Relaxed structures: amorphous Ti62Zn38

A learned potential made each cell by melting and quenching, and DFT then relaxed it at 0 K.

A cell of the glass, with its volume free (Ti62Zn38), relaxed in r2SCAN:
100
Lattice="11.7064 0 0 0 11.7064 0 0 0 11.7064" pbc="T T T"
Ti 0.614 6.433 0.086
Ti 5.465 9.926 0.109
Ti 5.465 7.216 0.352
Zn 0.654 9.046 0.361
Ti 2.316 11.072 0.434
Ti 5.79 2.144 0.666
Ti 1.509 3.941 0.703
Ti 9.712 0.804 0.786
Zn 0.582 1.396 0.982
Zn 3.189 1.83 1.14
Ti 10.434 3.657 1.12
Zn 9.587 6.274 1.055
Ti 7.62 8.637 1.259
Zn 7.048 4.808 1.459
Ti 4.464 4.268 1.773
Ti 3.191 8.792 1.751
Ti 9.987 9.587 1.758
Ti 7.208 11.461 1.859
Ti 2.385 6.115 2.102
Zn 4.392 11.489 2.091
Ti 0.152 10.863 2.377
Ti 7.971 2.412 2.462
Ti 11.632 5.189 2.835
Ti 4.843 6.691 2.833
Ti 0.763 8.094 2.958
Ti 7.359 6.782 3.122
Zn 4.807 2.097 3.174
Zn 11.198 2.085 3.158
Zn 9.859 7.359 3.246
Zn 9.082 4.784 3.343
Ti 5.535 9.375 3.275
Zn 2.13 3.666 3.376
Ti 2.123 1.049 3.49
Ti 9.198 11.662 3.763
Ti 2.107 10.172 4.157
Ti 6.571 4.232 4.278
Ti 8.137 9.077 4.342
Ti 3.286 7.885 4.388
Ti 6.765 1.227 4.569
Zn 4.097 5.025 4.702
Ti 10.892 9.474 4.745
Zn 4.365 11.617 4.668
Zn 11.671 0.255 4.903
Ti 9.187 2.609 4.887
Zn 1.683 5.683 4.966
Zn 11.303 6.911 5.136
Ti 5.969 7.317 5.214
Ti 3.528 2.485 5.48
Zn 10.775 4.613 5.491
Ti 8.579 6.563 5.621
Zn 6.565 10.633 5.75
Ti 0.857 2.65 5.793
Ti 4.3 9.399 6.295
Ti 2.269 0.192 6.405
Ti 1.385 8.399 6.351
Ti 9.032 10.752 6.535
Zn 8.158 4.176 6.558
Zn 10.432 1.234 6.75
Ti 5.577 3.212 6.774
Ti 3.827 6.63 6.861
Zn 2.311 4.431 7.088
Ti 7.702 1.536 7.192
Ti 10.299 8.167 7.168
Zn 6.385 5.752 7.336
Ti 7.13 8.495 7.341
Ti 4.951 0.426 7.358
Ti 11.692 10.498 7.534
Zn 0.193 5.961 7.632
Ti 10.451 3.581 7.973
Ti 3.1 2.166 8.22
Zn 2.937 8.608 8.337
Zn 0.498 1.344 8.435
Zn 8.626 6.481 8.47
Ti 7.13 10.934 8.707
Zn 4.328 4.627 8.783
Zn 9.487 9.728 9.011
Zn 4.905 9.779 9.047
Ti 7.928 3.934 9.093
Zn 2.308 6.421 9.06
Ti 9.269 0.968 9.222
Ti 5.895 2.187 9.245
Ti 2.177 10.922 9.199
Ti 5.269 7.12 9.382
Ti 0.457 8.35 9.362
Ti 1.202 4.118 9.59
Ti 10.417 5.251 10.194
Zn 7.3 8.538 10.164
Ti 4.438 0.424 10.332
Ti 10.901 2.459 10.531
Zn 1.816 1.515 10.552
Ti 11.36 11.032 10.579
Zn 3.735 3.131 10.787
Zn 5.823 4.606 10.906
Zn 7.836 6.122 10.913
Ti 3.086 8.57 10.895
Zn 7.206 0.613 10.967
Zn 10 8.051 10.97
Zn 8.652 10.409 11.22
Ti 3.322 5.723 11.329
Ti 8.358 3.133 11.466

A cell of the glass, with its volume free (Ti62Zn38), relaxed in r2SCAN:
100
Lattice="11.6936 0 0 0 11.6936 0 0 0 11.6936" pbc="T T T"
Zn 10.828 2.821 0.303
Zn 9.417 0.694 0.421
Ti 3.145 8.113 0.579
Ti 4.829 1.021 0.935
Ti 8.023 9.749 0.91
Ti 7.038 0.654 1.013
Zn 6.05 3.465 0.995
Ti 0.214 7.794 0.963
Ti 10.374 5.377 1.205
Ti 1.807 1.775 1.516
Zn 1.211 10.189 1.487
Ti 7.557 5.742 1.577
Zn 6.098 8.139 1.674
Ti 2.101 5.917 1.935
Zn 10.508 10.353 2.009
Zn 3.61 10.381 2.156
Zn 11.05 1.294 2.332
Ti 8.636 2.956 2.267
Ti 3.69 3.596 2.413
Ti 4.72 6.072 2.48
Ti 9.429 7.762 2.49
Zn 0.325 3.997 2.597
Ti 6.14 10.586 3.011
Ti 8.694 0.269 3.108
Ti 3.626 1.034 3.443
Zn 11.65 6.581 3.439
Ti 1.98 8.334 3.386
Ti 6.295 1.718 3.456
Ti 9.227 5.161 3.744
Zn 4.597 8.321 3.801
Ti 1.061 11.557 3.777
Ti 6.302 4.331 3.857
Ti 7.142 7.277 3.919
Ti 1.622 2.545 4.274
Ti 11.202 9.312 4.292
Ti 10.595 2.691 4.474
Ti 2.95 5.631 4.633
Ti 8.627 9.478 4.585
Zn 3.486 10.338 4.785
Ti 8.311 2.541 4.975
Zn 4.277 3.025 5.179
Zn 7.452 0.077 5.414
Ti 0.331 4.753 5.414
Ti 9.725 6.931 5.432
Zn 5.399 6.258 5.499
Ti 10.317 11.56 5.623
Zn 5.062 0.635 5.692
Zn 5.936 9.649 5.709
Zn 0.913 7.529 5.752
Zn 2.561 0.824 6.073
Zn 7.601 5.275 6.075
Ti 1.121 10.277 6.3
Ti 3.796 8.025 6.428
Zn 2.231 3.414 6.735
Zn 7.572 7.973 6.682
Ti 9.805 3.967 6.853
Ti 0.135 1.722 6.987
Ti 6.504 2.919 6.953
Ti 10.37 8.845 6.976
Ti 4.456 4.732 7.284
Zn 2.114 6.047 7.339
Zn 8.261 10.379 7.412
Zn 8.733 1.3 7.511
Ti 3.811 10.509 7.522
Zn 11.37 6.396 7.706
Zn 6.266 0.266 7.813
Ti 4.074 2.045 8.12
Zn 8.982 6.358 8.133
Ti 1.601 8.673 8.217
Zn 0.309 4.134 8.261
Ti 6.303 6.357 8.401
Ti 5.839 9.189 8.566
Ti 10.883 10.958 8.574
Ti 1.857 0.007 8.724
Zn 8.153 3.954 8.889
Ti 3.806 7.099 9.128
Ti 2.765 4.254 9.298
Zn 10.892 7.992 9.572
Ti 8.116 8.622 9.581
Ti 10.011 1.819 9.689
Ti 5.562 3.955 9.746
Zn 4.798 0.099 9.835
Ti 0.983 2.245 9.811
Ti 6.841 1.843 10.017
Zn 3.502 9.539 9.971
Ti 7.858 11.241 9.997
Ti 10.481 5.086 10.16
Ti 1.494 6.641 10.394
Zn 7.82 5.901 10.509
Zn 1.077 9.512 10.685
Zn 5.823 7.429 10.943
Ti 3.43 2.449 11.002
Ti 10.139 9.996 11.066
Ti 0.215 0.338 11.415
Zn 8.382 3.605 11.416
Ti 3.864 5.45 11.512
Ti 2.836 11.469 11.536
Ti 1.195 4.277 11.64
Zn 9.421 7.434 11.584
Ti 5.574 10.08 11.649

A cell of the glass, with its volume free (Ti62Zn38), relaxed in r2SCAN:
100
Lattice="11.689 0 0 0 11.689 0 0 0 11.689" pbc="T T T"
Ti 7.899 5.338 0.011
Ti 11.506 8.062 0.082
Ti 7.201 9.952 0.394
Ti 4.28 6.49 0.526
Ti 5.278 1.587 0.638
Zn 1.582 6.223 0.632
Zn 3.37 3.993 0.85
Ti 1.939 1.663 0.903
Ti 10.409 5.739 1.005
Ti 3.714 10.898 1.036
Ti 8.145 1.02 1.343
Ti 10.455 3.131 1.392
Zn 2.26 8.702 1.543
Zn 5.855 4.037 1.585
Ti 9.017 8.104 1.561
Zn 10.957 0.459 1.726
Ti 5.125 8.635 1.839
Ti 6.629 6.536 2.139
Zn 11.315 9.622 2.244
Zn 8.253 4.035 2.517
Ti 1.386 4.31 2.511
Zn 9.046 10.678 2.676
Ti 1.643 11.233 2.728
Ti 6.177 11.232 2.664
Ti 0.053 6.952 2.844
Zn 4.003 1.004 2.899
Ti 3.22 6.536 2.984
Zn 0.502 1.985 3.243
Ti 6.515 2.128 3.532
Ti 3.882 3.622 3.501
Ti 8.938 6.502 3.574
Ti 9.497 1.893 3.749
Zn 10.729 4.542 3.687
Ti 7.313 8.977 3.704
Ti 3.816 9.963 3.808
Zn 6.462 4.818 4.262
Zn 5.399 7.403 4.339
Zn 1.123 8.887 4.313
Ti 9.977 8.905 4.579
Ti 11.524 11.385 4.784
Ti 1.48 5.987 4.855
Ti 7.959 11.622 4.867
Ti 2.4 1.3 4.96
Ti 5.12 0.353 5.462
Zn 11.478 2.927 5.45
Ti 4.143 5.464 5.527
Zn 3.138 7.978 5.531
Ti 8.925 4.167 5.647
Ti 10.6 6.586 5.635
Ti 7.725 6.892 5.89
Ti 4.878 2.866 5.999
Ti 5.474 9.468 6.003
Ti 2.324 3.641 6.062
Ti 2.437 10.653 6.197
Zn 9.749 1.399 6.399
Zn 7.368 2.064 6.382
Zn 8.056 9.441 6.379
Zn 6.576 4.658 6.817
Ti 0.736 8.487 7.008
Ti 10.419 10.538 7
Zn 0.123 4.875 7.056
Ti 0.684 0.989 7.152
Zn 5.42 7.011 7.223
Zn 2.332 6.167 7.519
Zn 7.038 11.43 7.522
Ti 3.191 1.478 7.681
Zn 9.583 8.016 7.789
Zn 9.556 5.526 7.893
Ti 3.451 8.572 8.048
Ti 4.362 4.376 8.217
Zn 4.652 10.936 8.196
Ti 10.695 2.962 8.494
Zn 1.624 3.701 8.67
Ti 5.644 1.946 8.826
Ti 7.829 3.56 8.837
Ti 6.63 8.947 8.815
Zn 8.723 1.094 8.863
Ti 1.851 10.548 8.88
Ti 7.281 6.226 8.985
Zn 8.809 10.268 9.297
Zn 11.055 11.587 9.345
Ti 0.198 6.369 9.4
Zn 11.305 9.108 9.428
Zn 4.72 6.882 9.643
Zn 1.231 1.469 9.887
Zn 2.774 5.436 10.19
Ti 6.583 0.011 10.327
Zn 3.667 0.365 10.337
Zn 3.392 2.82 10.329
Ti 9.919 4.633 10.375
Ti 9.132 7.7 10.508
Ti 2.216 8.217 10.455
Ti 4.576 9.45 10.596
Ti 5.615 4.302 10.651
Ti 10.408 1.667 11.017
Ti 0.693 3.861 11.301
Zn 6.552 7.548 11.272
Ti 7.683 2.705 11.403
Ti 1.021 10.806 11.602
Ti 9.916 10.31 11.681

A cell of the glass, with its volume free (Ti62Zn38), relaxed in r2SCAN:
100
Lattice="11.7286 0 0 0 11.7286 0 0 0 11.7286" pbc="T T T"
Zn 6.605 1.605 0.008
Ti 9.12 9.193 0.095
Ti 3.927 9.563 0.113
Ti 9.804 2.179 0.285
Zn 6.374 8.784 0.473
Zn 8.021 6.881 0.706
Ti 0.125 9.506 0.692
Ti 0.832 4.81 0.911
Ti 4.1 0.626 1.076
Zn 5.127 3.264 1.098
Zn 10.006 11.429 1.224
Ti 9.694 4.879 1.251
Ti 0.681 0.716 1.413
Ti 7.156 11.23 1.54
Zn 3.544 5.299 1.775
Ti 1.59 7.559 1.82
Zn 4.493 7.578 1.868
Zn 7.715 2.808 1.984
Ti 6.592 5.211 2.124
Ti 10.459 7.52 2.12
Ti 2.327 10.42 2.244
Ti 2.298 2.802 2.304
Zn 11.276 2.93 2.36
Ti 4.919 10.144 2.693
Zn 9.114 9.855 2.833
Ti 7.063 8.176 2.955
Ti 5.765 1.189 3.211
Ti 9.08 0.939 3.277
Zn 11.412 5.372 3.302
Ti 11.67 9.889 3.335
Ti 4.326 3.59 3.72
Ti 8.596 6.025 3.659
Zn 3.048 8.282 3.941
Ti 2.833 0.76 4.009
Ti 0.024 0.9 4.038
Ti 9.273 3.637 4.071
Ti 2.279 5.342 4.157
Ti 5.08 6.267 4.201
Ti 7.116 10.669 4.379
Ti 6.577 3.757 4.553
Zn 0.571 7.468 4.591
Zn 0.179 3.468 4.934
Ti 9.352 8.092 4.87
Zn 5.356 8.765 5.12
Zn 4.601 11.049 5.206
Ti 9.98 10.931 5.35
Zn 7.53 1.306 5.353
Ti 1.675 10.217 5.361
Zn 2.437 2.857 5.667
Ti 10.513 5.691 5.846
Ti 4.968 1.798 5.945
Zn 7.751 5.461 6.124
Ti 9.839 1.982 6.232
Ti 3.188 7.008 6.307
Ti 4.651 4.634 6.431
Ti 0.448 0.651 6.588
Zn 8.134 9.499 6.678
Ti 11.155 8.578 6.752
Ti 1.503 5.235 6.869
Ti 3.009 0.407 6.996
Zn 3.575 9.426 6.999
Ti 5.897 7.223 7.107
Ti 6.997 3.062 7.277
Ti 0.183 3.461 7.647
Zn 8.783 7.195 7.638
Ti 7.903 0.315 7.898
Zn 9.33 4.297 7.944
Ti 5.889 10.087 7.856
Zn 10.45 10.953 8.016
Ti 1.307 10.145 8.198
Ti 3.018 3.07 8.321
Zn 5.395 1.011 8.484
Zn 11.062 6.186 8.472
Zn 1.547 7.435 8.467
Ti 6.913 5.324 8.902
Ti 3.919 5.622 8.882
Zn 1.338 0.991 8.992
Ti 10.426 1.797 8.976
Ti 8.5 9.688 9.239
Ti 4.197 8.183 9.358
Zn 3.682 10.794 9.356
Zn 11.047 8.87 9.622
Ti 7.994 2.686 9.711
Zn 1.241 4.931 9.734
Ti 6.76 7.935 9.738
Ti 5.36 3.371 9.788
Zn 9.107 6.703 10.161
Zn 3.567 1.362 10.272
Zn 10.433 4.321 10.369
Zn 1.761 8.801 10.546
Ti 6.139 10.884 10.459
Ti 11.138 11.588 10.616
Zn 8.542 0.178 10.716
Ti 0.723 2.473 10.993
Ti 3.129 3.824 11.232
Zn 1.979 11.328 11.204
Ti 5.325 6.077 11.349
Zn 2.708 6.591 11.278
Ti 7.517 4.401 11.411
Ti 11.502 6.92 11.373

A cell of the glass, with its volume free (Ti62Zn38), relaxed in r2SCAN:
100
Lattice="11.7117 0 0 0 11.7117 0 0 0 11.7117" pbc="T T T"
Ti 8.673 7.794 0.037
Ti 11.472 6.729 0.108
Zn 4.193 7.073 0.243
Zn 10.738 9.416 0.322
Ti 6.743 6.061 0.515
Ti 7.599 3.403 0.824
Ti 4.487 4.452 0.783
Ti 3.068 0.509 0.867
Zn 2.306 3.018 0.991
Zn 6.048 8.742 0.98
Zn 9.956 1.838 1.15
Ti 8.227 10.277 1.244
Ti 11.687 4.25 1.311
Zn 0.626 1.328 1.888
Zn 9.411 5.948 1.911
Zn 10.739 11.182 1.94
Ti 5.313 11.409 1.896
Ti 1.993 6.967 2.049
Ti 1.681 9.924 1.988
Ti 5.354 2.58 2.548
Ti 7.613 0.99 2.551
Ti 10.925 8.223 2.551
Ti 4.962 6.245 2.7
Ti 4.124 8.791 2.743
Zn 9.515 3.614 2.911
Ti 7.467 7.831 2.866
Zn 2.644 4.502 2.993
Ti 7.128 4.97 3.118
Ti 2.738 1.804 3.435
Zn 6.743 10.296 3.677
Zn 9.302 10.364 3.766
Ti 10.133 1.25 3.956
Ti 0.056 5.871 4.021
Zn 3.328 10.934 4.02
Ti 0.286 3.303 4.052
Ti 0.646 11.284 4.214
Zn 9.173 6.765 4.402
Ti 1.656 8.668 4.452
Ti 5.446 0.934 4.614
Ti 7.437 2.728 4.569
Zn 3.304 6.578 4.586
Ti 4.905 3.959 4.866
Zn 10.629 8.717 5.089
Ti 6.218 6.671 5.153
Ti 9.452 4.447 5.436
Ti 7.92 0.108 5.647
Ti 7.906 8.865 5.649
Ti 5.119 9.393 5.611
Zn 2.355 4.009 5.652
Ti 0.473 1.581 6.043
Zn 3.172 1.67 5.951
Zn 1.55 6.431 6.335
Ti 10.557 11.088 6.288
Zn 9.603 2.084 6.455
Ti 2.254 11.02 6.622
Ti 10.723 6.614 6.699
Ti 0.056 4.241 6.958
Ti 4.151 5.762 7.019
Zn 3.104 8.307 6.962
Zn 4.873 0.207 7.069
Ti 6.581 4.656 7.11
Zn 8.273 6.616 7.072
Ti 0.512 8.996 7.113
Ti 7.046 2.088 7.225
Ti 5.976 7.728 7.622
Ti 4.445 3.046 7.773
Ti 9.437 9.059 7.839
Ti 6.981 10.416 7.921
Zn 1.795 2.147 8.248
Ti 9.245 4.255 8.247
Zn 11.013 2.233 8.487
Ti 9.067 0.436 8.56
Zn 2.352 4.651 8.581
Ti 4.574 9.844 8.7
Ti 0.2 11.416 8.69
Ti 0.941 6.831 8.943
Zn 5.775 0.967 9.193
Zn 2.033 9.576 9.154
Zn 9.981 6.76 9.351
Zn 7.515 6.021 9.538
Zn 3.587 7.427 9.465
Ti 3.062 0.308 9.677
Ti 4.981 5.132 9.748
Zn 7.036 3.255 9.76
Zn 11.222 8.949 9.767
Ti 11.661 4.477 9.935
Ti 6.227 8.246 10.173
Zn 8.536 10.033 10.221
Zn 3.19 3.004 10.312
Zn 9.614 2.698 10.544
Ti 0.666 1.844 10.774
Ti 6.028 10.823 10.929
Zn 10.225 0.052 11.017
Zn 9.306 5.116 11.174
Ti 2.126 5.481 11.245
Ti 7.691 0.967 11.339
Ti 1.668 8.311 11.389
Ti 1.071 11.089 11.424
Ti 3.739 9.787 11.513
Ti 5.231 1.922 11.605

A cell of the glass, with its volume free (Ti62Zn38), relaxed in r2SCAN:
100
Lattice="11.7218 0 0 0 11.7218 0 0 0 11.7218" pbc="T T T"
Zn 3.715 9.207 0.073
Zn 1.42 10.007 0.101
Ti 7.211 2.519 0.314
Zn 2.223 7.238 0.337
Ti 10.052 1.574 0.511
Zn 9.82 6.061 0.594
Ti 3.258 0.127 0.735
Zn 5.938 0.147 1.241
Zn 4.659 2.508 1.161
Ti 0.223 3.541 1.15
Ti 2.734 4.899 1.349
Zn 5.588 4.829 1.366
Zn 6.85 7.49 1.434
Ti 0.619 0.399 1.649
Zn 7.834 9.95 1.719
Ti 9.073 3.802 1.935
Ti 0.357 6.359 1.955
Zn 2.411 2.305 2.239
Zn 11.627 9.398 2.324
Ti 8.033 1.215 2.425
Zn 4.598 6.887 2.449
Ti 9.361 7.782 2.493
Ti 2.412 8.625 2.522
Ti 4.923 9.777 2.496
Zn 9.902 11.179 2.54
Zn 6.382 3.15 3.108
Ti 10.768 2.016 3.252
Zn 2.435 11.202 3.342
Ti 4.675 1.02 3.467
Ti 7.285 5.719 3.486
Ti 0.954 4.19 3.634
Ti 3.904 3.901 3.816
Ti 10.2 5.301 3.811
Zn 2.49 6.253 3.813
Ti 6.863 10.957 4.036
Ti 6.982 8.466 4.174
Ti 0.1 7.511 4.33
Zn 8.484 3.117 4.494
Zn 9.519 9.571 4.504
Ti 0.01 11.129 4.685
Zn 9.198 0.458 4.839
Ti 1.528 1.717 4.775
Ti 4.253 8.04 4.802
Ti 8.998 7.105 5.123
Zn 1.87 9.316 5.14
Ti 4.293 10.71 5.197
Ti 6.635 1.242 5.575
Zn 10.942 3.395 5.663
Ti 5.971 3.874 5.818
Zn 3.993 5.652 5.87
Zn 3.93 1.839 6.045
Zn 6.41 6.567 6.051
Ti 1.796 4.193 6.154
Ti 8.583 4.853 6.596
Ti 11.025 6.021 6.559
Zn 1.852 7.066 6.645
Ti 11.284 8.981 6.651
Ti 8.282 10.501 6.694
Zn 5.964 8.971 6.788
Ti 1.848 11.458 6.902
Ti 8.979 1.966 6.997
Zn 10.766 11.574 7.15
Ti 3.325 9.214 7.343
Ti 8.549 7.863 7.564
Ti 0.505 2.049 7.692
Ti 5.063 11.412 7.766
Zn 3.865 4.111 7.976
Ti 5.738 2.276 8.129
Ti 4.337 6.725 8.227
Ti 10.41 3.834 8.328
Ti 6.68 5.147 8.424
Ti 1.323 5.062 8.466
Zn 7.522 0.491 8.628
Ti 3.065 1.605 8.616
Zn 11.418 7.49 8.855
Zn 0.675 10.05 9.029
Ti 9.843 9.826 9.148
Zn 7.26 9.855 9.135
Ti 9.33 6.057 9.366
Ti 4.857 9.031 9.377
Ti 9.998 1.082 9.503
Ti 7.896 3.043 9.478
Zn 6.85 7.372 9.572
Ti 2.26 7.922 9.602
Zn 3.017 10.826 9.62
Zn 0.229 2.99 10.205
Ti 5.141 0.872 10.439
Ti 5.228 3.902 10.436
Zn 2.98 5.375 10.366
Ti 0.927 0.568 10.565
Ti 0.302 5.614 10.859
Zn 9.752 3.897 11.046
Ti 2.647 2.755 11.178
Ti 8.608 8.333 11.193
Ti 7.968 11.577 11.2
Ti 7.443 5.346 11.293
Ti 4.906 6.866 11.251
Ti 11.372 8.185 11.497
Zn 6.141 9.572 11.598
Ti 10.331 10.579 11.707
